Relaxed structures from a DFT study of Al on Ga's site at the threading screw (c-type) dislocation in GaN (P63mc)

They can include metastable forms and reference structures, such as a clean host or a free molecule. Learned potentials proposed many of the starting structures, and made any amorphous part.

Carriers that the clean core traps (336 Ga and 336 N atoms, charge +2, net moment 2 μB), relaxed in r2SCAN:
672
Lattice="17.5781 -19.2567 2.5678 20.6375 19.2567 -2.5087 0 0 10.3674" pbc="T T T"
N 15.374 13.306 -1.383
N 16.965 10.538 -1.337
N 23.312 10.562 -1.306
N 24.894 13.329 -1.292
N 20.138 10.553 -1.244
N 18.541 13.316 -1.185
N 21.718 13.325 -1.159
N 23.288 16.093 -0.986
Ga 13.753 8.701 -0.914
Ga 26.52 8.729 -0.893
N 20.109 16.085 -0.941
Ga 15.346 11.453 -0.796
Ga 15.35 5.954 -0.66
Ga 24.921 5.987 -0.684
Ga 16.944 8.705 -0.684
Ga 23.329 8.727 -0.672
Ga 24.923 11.474 -0.735
Ga 20.136 8.718 -0.6
Ga 18.536 11.46 -0.617
Ga 21.73 11.469 -0.598
Ga 16.931 14.209 -0.565
Ga 18.544 5.965 -0.513
Ga 21.733 5.979 -0.518
Ga 20.124 14.212 -0.456
Ga 23.317 14.219 -0.508
Ga 23.322 3.245 -0.353
Ga 16.958 3.216 -0.332
Ga 20.144 3.226 -0.285
N 4.254 3.234 -0.241
Ga 18.512 16.955 -0.232
Ga 21.698 16.963 -0.219
Ga 12.213 0.476 0
Ga 15.39 0.47 -0.019
Ga 18.568 0.471 -0.004
Ga 21.734 0.483 0.005
Ga 24.869 0.518 -0.018
N 32.813 3.211 0.012
N 7.499 3.223 0.074
Ga 2.632 2.286 0.239
N 9.305 0.32 0.28
Ga 23.376 -2.266 0.377
Ga 5.827 2.281 0.367
Ga 34.464 2.26 0.392
N 28.24 -3.174 0.499
Ga 13.832 -2.285 0.467
N 9.051 5.949 0.51
N 31.232 5.965 0.473
Ga 26.55 -2.248 0.618
N 29.586 3.205 0.649
Ga 31.264 2.244 0.651
N 10.619 8.704 0.7
N 29.657 8.731 0.73
Ga 24.974 -5.023 0.785
N 8.956 -3.151 0.772
N 10.731 3.215 0.822
N 7.429 -5.926 0.916
Ga 12.248 -5.035 0.894
Ga 10.651 -2.273 0.903
Ga 9.048 2.396 0.882
Ga 7.392 5.035 0.882
Ga 32.875 5.022 0.852
N 28.067 5.964 0.925
N 12.222 5.945 0.976
N 13.793 8.698 1.041
Ga 10.651 -7.775 1.133
Ga 26.565 -7.787 1.084
N 26.487 8.732 1.062
Ga 28.144 -5.012 1.194
N 31.357 -3.155 1.172
Ga 8.984 7.783 1.155
N 15.39 11.443 1.157
N 24.899 11.498 1.22
N 5.812 -3.165 1.318
N 26.496 3.175 1.331
Ga 29.716 5.03 1.308
N 15.375 5.923 1.297
N 24.905 5.955 1.271
N 16.966 8.689 1.27
N 23.315 8.721 1.282
N 18.552 11.467 1.336
Ga 9.064 -4.995 1.356
N 13.801 3.144 1.434
Ga 10.582 5.037 1.397
N 18.554 5.934 1.442
N 21.732 5.948 1.437
N 20.14 8.708 1.353
N 21.725 11.481 1.355
N 16.971 14.229 1.389
N 23.306 14.253 1.447
Ga 7.476 -7.774 1.493
Ga 29.738 -7.793 1.451
N 34.508 -3.166 1.53
Ga 29.701 -2.218 1.549
Ga 12.165 7.791 1.54
Ga 28.116 7.806 1.539
N 20.134 14.239 1.497
N 16.973 3.167 1.625
N 23.333 3.184 1.604
Ga 31.321 -5.04 1.694
N 7.173 -0.379 1.689
N 28.209 0.376 1.716
N 20.155 3.179 1.671
Ga 13.757 10.536 1.651
Ga 26.522 10.567 1.711
N 18.538 16.996 1.722
N 21.707 17.002 1.735
Ga 5.872 -5.037 1.784
N 4.165 -0.394 1.814
Ga 28.131 2.316 1.822
Ga 26.53 5.062 1.805
Ga 15.35 7.786 1.84
Ga 24.93 7.812 1.841
Ga 15.369 13.253 1.848
Ga 7.396 -2.275 1.893
N 1.02 -0.41 1.86
N 32.865 -0.373 1.887
N 36.06 -0.411 1.931
N 15.407 0.4 1.939
N 24.96 0.419 1.945
Ga 13.758 5.036 1.869
Ga 16.952 10.527 1.894
Ga 23.332 10.56 1.923
Ga 24.924 13.317 1.936
N 12.243 0.319 1.963
N 18.585 0.419 1.953
N 21.77 0.425 1.963
Ga 18.547 7.792 1.994
Ga 21.739 7.806 1.996
Ga 20.139 10.547 1.987
Ga 18.541 13.287 2.044
N 29.457 -0.279 2.1
Ga 12.226 2.253 2.052
Ga 16.954 5.044 2.094
Ga 23.337 5.062 2.076
Ga 21.73 13.301 2.07
Ga 4.241 -2.285 2.195
Ga 32.896 -2.296 2.168
N 2.622 2.348 2.195
Ga 20.147 5.052 2.156
Ga 23.314 16.054 2.241
N 15.396 -16.031 2.31
N 18.612 -16.025 2.256
N 17.011 -2.334 2.269
N 20.206 -2.326 2.254
N 23.409 -2.323 2.337
Ga 8.78 0.359 2.31
Ga 15.385 2.294 2.312
Ga 24.935 2.32 2.271
N 5.811 2.371 2.317
Ga 20.122 16.041 2.286
N 13.828 -2.35 2.421
Ga 18.566 2.301 2.39
Ga 21.75 2.31 2.387
N 34.444 2.34 2.352
N 17.002 -13.291 2.503
N 20.214 -13.288 2.513
N 18.611 -5.071 2.477
N 21.811 -5.064 2.529
N 18.609 -10.55 2.603
N 17.009 -7.812 2.623
N 20.212 -7.808 2.613
N 15.413 -5.076 2.573
N 26.637 -2.333 2.598
Ga 2.595 0.46 2.597
Ga 5.704 0.469 2.602
N 31.237 2.415 2.65
N 13.79 -13.292 2.654
N 23.428 -13.294 2.697
N 15.402 -10.551 2.68
N 21.817 -10.548 2.684
N 25.009 -5.049 2.741
Ga 13.854 -0.453 2.745
Ga 17.005 -0.452 2.691
Ga 20.178 -0.446 2.694
Ga 23.358 -0.434 2.72
Ga 26.544 -0.424 2.724
Ga 34.482 0.441 2.701
Ga 31.371 0.546 2.7
Ga 37.652 0.452 2.674
Ga 17.016 -16.975 2.807
N 13.808 -7.809 2.787
N 23.414 -7.801 2.755
N 12.222 -5.075 2.848
N 7.434 5.039 2.836
N 32.849 5.077 2.808
N 25.016 -10.552 2.919
N 12.2 -10.537 2.904
N 10.665 -2.362 2.873
N 8.979 2.226 2.851
N 26.602 -7.798 3.04
Ga 18.613 -3.202 2.969
Ga 21.797 -3.192 3.008
Ga 4.201 3.211 2.985
Ga 15.419 -14.227 3.127
Ga 18.607 -14.221 3.062
N 10.608 -7.767 3.091
Ga 15.441 -3.209 3.055
Ga 10.806 -0.498 3.08
N 9.033 7.763 3.113
Ga 21.793 -14.222 3.153
Ga 17.016 -11.471 3.235
Ga 20.202 -11.466 3.24
Ga 17.025 -5.961 3.195
Ga 20.206 -5.953 3.176
N 28.199 -5.061 3.153
Ga 24.991 -3.169 3.187
Ga 32.885 3.202 3.23
Ga 15.429 -8.718 3.335
Ga 18.613 -8.713 3.252
Ga 21.796 -8.708 3.321
Ga 23.387 -5.944 3.309
N 9.01 -4.979 3.318
Ga 12.294 -3.227 3.342
Ga 7.375 3.165 3.293
N 29.639 5.036 3.268
Ga 13.829 -11.469 3.384
Ga 23.384 -11.468 3.405
N 29.784 -7.799 3.408
Ga 13.849 -5.968 3.372
N 10.63 4.973 3.36
Ga 24.973 -8.712 3.54
N 7.434 -7.751 3.45
N 29.918 -2.477 3.508
N 12.206 7.755 3.497
N 28.07 7.796 3.495
Ga 12.239 -8.703 3.563
Ga 26.553 -5.955 3.61
N 31.411 -5.085 3.642
N 13.791 10.53 3.606
Ga 10.652 -11.464 3.676
Ga 10.652 -5.933 3.719
N 5.844 -4.977 3.742
Ga 28.172 -3.243 3.719
Ga 8.98 5.928 3.737
Ga 31.296 5.952 3.698
N 26.487 10.564 3.666
N 27.985 2.261 3.785
N 13.8 4.99 3.826
N 26.471 5.039 3.762
N 15.379 7.766 3.795
N 24.899 7.8 3.796
N 16.967 10.535 3.847
N 15.379 13.3 3.8
Ga 9.063 -8.694 3.895
Ga 28.149 -8.714 3.874
N 7.424 -2.159 3.853
Ga 29.66 3.224 3.877
N 18.555 7.779 3.947
N 21.727 7.793 3.949
Ga 10.573 8.7 3.927
N 20.139 10.552 3.94
N 23.313 10.561 3.877
N 24.893 13.328 3.891
Ga 29.747 -5.974 4.043
Ga 9.063 -3.162 3.985
N 12.254 2.189 4
Ga 10.607 3.168 4.045
N 16.971 5.012 4.048
N 23.311 5.036 4.029
Ga 29.704 8.721 3.957
N 18.544 13.314 3.999
N 21.719 13.324 4.024
Ga 7.475 -5.93 4.143
N 32.973 -2.264 4.116
Ga 29.751 -0.717 4.128
N 20.144 5.025 4.109
N 4.249 -2.232 4.15
N 24.887 2.282 4.224
Ga 12.164 5.942 4.204
Ga 28.111 5.977 4.153
N 20.111 16.085 4.242
N 23.288 16.093 4.197
N 15.389 2.248 4.266
N 18.564 2.264 4.344
N 21.735 2.273 4.34
Ga 13.754 8.701 4.27
Ga 26.521 8.729 4.291
Ga 31.392 -3.318 4.418
Ga 15.348 11.45 4.389
Ga 24.923 11.474 4.449
Ga 5.886 -3.178 4.545
N 2.636 0.5 4.55
N 5.836 0.535 4.532
Ga 15.352 5.954 4.525
Ga 24.923 5.988 4.5
Ga 16.945 8.703 4.5
Ga 23.33 8.726 4.512
N 16.975 -0.489 4.646
N 20.165 -0.482 4.649
N 37.66 0.49 4.628
Ga 26.505 3.265 4.561
Ga 20.137 8.717 4.583
Ga 18.537 11.459 4.567
Ga 21.73 11.469 4.586
Ga 16.934 14.206 4.619
N 13.763 -0.499 4.7
N 23.333 -0.479 4.675
N 26.46 -0.459 4.694
N 31.259 0.4 4.669
N 34.467 0.48 4.654
Ga 13.762 3.21 4.662
Ga 18.546 5.964 4.671
Ga 21.735 5.978 4.666
Ga 20.125 14.212 4.728
Ga 23.317 14.219 4.676
N 17.006 -16.919 4.764
Ga 34.519 -3.231 4.756
Ga 23.327 3.244 4.832
N 18.6 -3.226 4.925
Ga 7.473 -0.405 4.932
Ga 27.995 0.607 4.902
N 4.247 3.239 4.942
Ga 16.962 3.215 4.852
Ga 20.148 3.224 4.899
N 18.606 -14.177 5.016
N 15.388 -3.228 5.011
N 21.81 -3.221 4.965
N 10.426 -0.352 5.037
Ga 18.515 16.955 4.952
Ga 21.699 16.963 4.964
N 15.405 -14.182 5.082
N 21.806 -14.172 5.106
N 17.004 -5.965 5.149
N 20.214 -5.964 5.131
N 25.029 -3.209 5.149
Ga 1.046 -0.463 5.089
Ga 4.242 -0.453 5.052
Ga 32.878 -0.514 5.105
N 17.007 -11.443 5.188
N 20.211 -11.44 5.193
N 18.611 -8.704 5.205
Ga 36.074 -0.476 5.155
Ga 12.197 0.483 5.206
Ga 15.386 0.471 5.169
Ga 18.571 0.471 5.181
Ga 21.745 0.482 5.189
Ga 24.894 0.516 5.158
N 32.809 3.212 5.193
N 13.805 -11.443 5.339
N 15.404 -8.704 5.289
N 21.818 -8.706 5.275
N 13.793 -5.959 5.328
N 23.424 -5.961 5.266
N 12.156 -3.199 5.304
N 7.49 3.226 5.257
N 23.416 -11.457 5.359
N 9.239 0.417 5.404
Ga 2.627 2.287 5.423
Ga 15.42 -16.059 5.536
Ga 18.602 -16.05 5.483
N 12.198 -8.7 5.519
N 25.018 -8.718 5.496
Ga 17.007 -2.284 5.497
Ga 20.195 -2.28 5.482
N 10.609 -11.461 5.633
N 26.624 -5.954 5.569
Ga 23.384 -2.266 5.563
Ga 5.817 2.287 5.555
Ga 34.459 2.261 5.578
Ga 17.014 -13.302 5.732
Ga 20.196 -13.296 5.742
N 10.587 -5.934 5.677
Ga 18.611 -5.036 5.707
N 28.262 -3.166 5.68
Ga 13.822 -2.282 5.651
N 9.052 5.947 5.695
N 31.232 5.967 5.657
Ga 18.609 -10.545 5.833
N 28.198 -8.727 5.831
Ga 20.205 -7.789 5.842
Ga 15.426 -5.038 5.804
Ga 21.798 -5.03 5.759
Ga 26.573 -2.249 5.813
N 29.585 3.22 5.828
Ga 13.836 -13.299 5.879
Ga 23.381 -13.308 5.923
Ga 15.425 -10.546 5.909
Ga 21.795 -10.545 5.913
N 9.019 -8.699 5.851
Ga 17.019 -7.791 5.854
Ga 31.259 2.29 5.876
N 10.62 8.703 5.883
N 29.657 8.73 5.913
Ga 13.833 -7.791 6.016
Ga 23.39 -7.786 5.984
N 29.792 -5.954 6
Ga 24.98 -5.019 5.968
N 8.941 -3.146 5.959
N 10.735 3.213 6.018
Ga 32.876 5.028 6.037
Ga 24.979 -10.554 6.147
Ga 12.241 -10.543 6.132
N 7.427 -5.926 6.098
Ga 12.241 -5.028 6.078
Ga 10.63 -2.267 6.117
Ga 9.04 2.396 6.074
Ga 7.39 5.036 6.066
N 28.065 5.966 6.108
N 12.223 5.945 6.16
N 13.794 8.697 6.225
N 26.486 8.73 6.246
Ga 10.65 -7.773 6.317
Ga 26.567 -7.785 6.268
N 31.383 -3.173 6.349
Ga 8.985 7.782 6.338
N 15.391 11.442 6.342
Ga 28.152 -5.007 6.381
N 24.898 11.495 6.404
Ga 9.06 -4.994 6.541
N 5.81 -3.165 6.503
N 26.51 3.165 6.516
Ga 29.713 5.037 6.497
N 15.374 5.921 6.481
N 24.908 5.951 6.455
N 16.966 8.688 6.454
N 20.14 8.706 6.537
N 23.316 8.719 6.466
N 18.553 11.466 6.52
N 21.725 11.48 6.539
Ga 29.739 -7.794 6.635
N 13.8 3.137 6.623
Ga 10.584 5.037 6.587
N 18.555 5.932 6.626
N 21.734 5.946 6.62
N 16.974 14.227 6.573
N 23.307 14.252 6.63
Ga 7.476 -7.774 6.676
N 34.515 -3.169 6.713
Ga 12.165 7.791 6.724
Ga 28.114 7.806 6.723
N 20.136 14.238 6.681
Ga 29.748 -2.23 6.754
N 16.974 3.165 6.809
N 23.339 3.179 6.788
Ga 13.758 10.535 6.834
Ga 31.329 -5.047 6.882
N 7.163 -0.377 6.867
N 28.311 0.353 6.858
N 20.158 3.177 6.855
Ga 26.52 10.564 6.895
N 18.543 16.994 6.905
N 21.71 17.002 6.919
Ga 5.872 -5.036 6.967
N 1.019 -0.41 7.044
N 4.163 -0.392 7.002
Ga 28.145 2.305 7.029
Ga 26.533 5.057 6.993
Ga 15.35 7.784 7.023
Ga 24.931 7.809 7.026
Ga 15.37 13.253 7.032
Ga 7.389 -2.262 7.081
N 32.871 -0.378 7.069
N 36.061 -0.411 7.113
N 15.407 0.395 7.124
N 18.588 0.418 7.136
N 21.779 0.423 7.146
N 24.988 0.408 7.12
Ga 13.756 5.032 7.053
Ga 16.952 10.526 7.077
Ga 23.332 10.558 7.107
Ga 24.924 13.314 7.119
N 29.572 -0.288 7.224
N 12.234 0.291 7.154
Ga 12.231 2.228 7.243
Ga 18.547 7.791 7.178
Ga 21.739 7.804 7.18
Ga 20.14 10.546 7.17
Ga 18.542 13.286 7.228
Ga 16.954 5.042 7.277
Ga 20.148 5.051 7.34
Ga 23.339 5.059 7.26
Ga 21.731 13.3 7.253
N 18.607 -16.025 7.439
Ga 4.241 -2.284 7.378
N 20.209 -2.327 7.437
Ga 32.906 -2.301 7.356
N 2.619 2.349 7.379
Ga 23.316 16.053 7.424
N 15.392 -16.033 7.494
N 17.015 -2.336 7.452
N 23.414 -2.325 7.521
Ga 8.799 0.346 7.501
Ga 15.386 2.289 7.496
Ga 24.942 2.312 7.455
N 34.441 2.34 7.537
N 5.805 2.372 7.504
Ga 20.125 16.04 7.47
N 13.832 -2.362 7.602
Ga 18.567 2.3 7.573
Ga 21.753 2.308 7.571
N 17.001 -13.291 7.686
N 20.212 -13.286 7.696
N 18.613 -5.071 7.661
N 21.812 -5.064 7.713
N 13.791 -13.292 7.837
N 18.609 -10.55 7.787
N 17.01 -7.813 7.807
N 20.213 -7.808 7.796
N 15.417 -5.08 7.757
N 26.648 -2.343 7.786
Ga 2.595 0.461 7.781
Ga 5.712 0.468 7.785
N 31.233 2.418 7.847
N 23.427 -13.292 7.879
N 15.403 -10.553 7.863
N 21.817 -10.548 7.867
N 23.414 -7.802 7.938
N 25.011 -5.052 7.923
Ga 13.845 -0.463 7.924
Ga 17.006 -0.454 7.874
Ga 20.182 -0.447 7.877
Ga 23.367 -0.436 7.904
Ga 26.56 -0.44 7.937
Ga 34.484 0.44 7.884
Ga 31.375 0.54 7.893
Ga 37.652 0.452 7.857
Ga 17.013 -16.975 7.991
N 13.812 -7.817 7.969
N 12.231 -5.093 8.03
N 8.963 2.261 8.038
N 7.423 5.055 8.02
N 32.848 5.077 7.992
N 25.017 -10.552 8.103
N 12.201 -10.538 8.088
N 10.681 -2.424 8.072
Ga 18.606 -14.221 8.246
N 26.602 -7.799 8.223
Ga 15.445 -3.212 8.238
Ga 18.616 -3.203 8.153
Ga 21.8 -3.193 8.192
Ga 4.197 3.212 8.169
Ga 15.418 -14.228 8.311
Ga 21.791 -14.219 8.336
N 10.609 -7.774 8.274
N 28.201 -5.063 8.338
Ga 10.716 -0.542 8.274
N 9.032 7.766 8.296
Ga 17.017 -11.472 8.418
Ga 20.201 -11.466 8.423
Ga 18.614 -8.714 8.435
Ga 17.028 -5.963 8.379
Ga 20.207 -5.954 8.36
Ga 24.994 -3.173 8.372
Ga 32.884 3.204 8.421
Ga 15.431 -8.721 8.518
Ga 21.796 -8.708 8.504
Ga 23.388 -5.945 8.493
N 9.009 -4.997 8.5
Ga 12.308 -3.248 8.533
Ga 7.372 3.18 8.467
N 10.628 4.975 8.546
N 29.634 5.031 8.457
Ga 13.83 -11.469 8.568
Ga 23.383 -11.467 8.588
N 7.432 -7.757 8.634
N 29.785 -7.8 8.592
Ga 13.855 -5.977 8.555
Ga 12.241 -8.706 8.746
Ga 24.973 -8.712 8.723
N 29.925 -2.485 8.687
N 12.205 7.755 8.682
N 28.069 7.795 8.68
Ga 26.554 -5.955 8.794
N 31.414 -5.087 8.831
N 13.79 10.531 8.79
Ga 10.652 -11.463 8.861
Ga 10.656 -5.94 8.9
N 5.843 -4.984 8.925
Ga 28.188 -3.242 8.907
N 26.466 5.036 8.947
Ga 8.977 5.93 8.918
Ga 31.293 5.949 8.883
N 26.487 10.564 8.85
N 7.428 -2.183 9.039
N 27.965 2.239 8.976
N 13.797 4.989 9.01
N 15.378 7.766 8.978
N 24.898 7.8 8.98
Ga 9.063 -8.696 9.079
Ga 28.149 -8.715 9.057
Ga 29.636 3.216 9.069
N 18.554 7.78 9.131
N 21.726 7.794 9.133
Ga 10.573 8.7 9.111
Ga 29.703 8.72 9.141
Ga 29.748 -5.975 9.226
Ga 9.075 -3.182 9.158
N 12.24 2.181 9.189
Ga 10.568 3.15 9.19
N 16.969 5.013 9.231
N 23.308 5.037 9.213
Ga 7.474 -5.937 9.327
N 32.978 -2.269 9.304
N 4.253 -2.236 9.333
Ga 29.731 -0.706 9.322
N 20.142 5.027 9.293
Ga 28.106 5.976 9.338
N 15.385 2.248 9.45
N 24.874 2.279 9.405
Ga 12.159 5.939 9.387
N 18.56 2.265 9.527
N 21.729 2.274 9.524
Ga 31.388 -3.311 9.601
Ga 5.886 -3.188 9.726
N 2.647 0.499 9.734
N 5.866 0.521 9.723
Ga 26.501 3.252 9.74
N 16.977 -0.49 9.829
N 20.158 -0.483 9.831
N 34.488 0.479 9.838
N 37.669 0.49 9.812
Ga 13.754 3.208 9.841
N 17.004 -16.918 9.948
Ga 34.523 -3.233 9.94
N 13.777 -0.507 9.882
N 23.313 -0.48 9.856
N 26.398 -0.477 9.893
N 31.3 0.404 9.857
N 18.599 -3.227 10.108
N 21.804 -3.223 10.149
Ga 7.508 -0.44 10.095
Ga 28.003 0.506 10.097
N 18.605 -14.177 10.2
N 15.393 -3.231 10.195
Ga 4.254 -0.457 10.232
N 15.404 -14.183 10.266
N 21.803 -14.17 10.29
N 17.005 -5.967 10.333
N 20.212 -5.965 10.315
N 25.014 -3.219 10.332
Ga 1.054 -0.463 10.272
Ga 32.894 -0.509 10.279
Ga 36.085 -0.477 10.34
N 10.497 -0.43 10.263
N 17.006 -11.444 10.372
N 20.21 -11.44 10.376
N 18.61 -8.704 10.389
N 23.42 -5.964 10.449
N 23.412 -11.452 10.543
N 13.804 -11.444 10.522
N 15.405 -8.706 10.473
N 21.816 -8.706 10.459
N 13.798 -5.966 10.512
N 12.178 -3.217 10.495
Ga 15.418 -16.059 10.72
Ga 18.6 -16.05 10.667
N 12.199 -8.703 10.703
N 25.016 -8.718 10.68
Ga 17.009 -2.284 10.681
Ga 20.193 -2.28 10.665
N 10.608 -11.464 10.817
N 26.618 -5.958 10.753
Ga 17.013 -13.302 10.916
Ga 20.193 -13.296 10.925
N 10.591 -5.937 10.86
Ga 18.611 -5.036 10.891
Ga 21.795 -5.031 10.942
Ga 18.608 -10.545 11.017
N 9.019 -8.7 11.035
N 28.197 -8.727 11.015
Ga 17.019 -7.792 11.037
Ga 20.204 -7.789 11.026
Ga 15.427 -5.04 10.987
Ga 13.836 -13.299 11.064
Ga 23.375 -13.302 11.107
Ga 15.425 -10.547 11.093
Ga 21.793 -10.543 11.097
Ga 13.835 -7.795 11.201
Ga 23.388 -7.788 11.167
N 29.788 -5.953 11.183
Ga 24.977 -10.553 11.331
Ga 12.24 -10.545 11.316
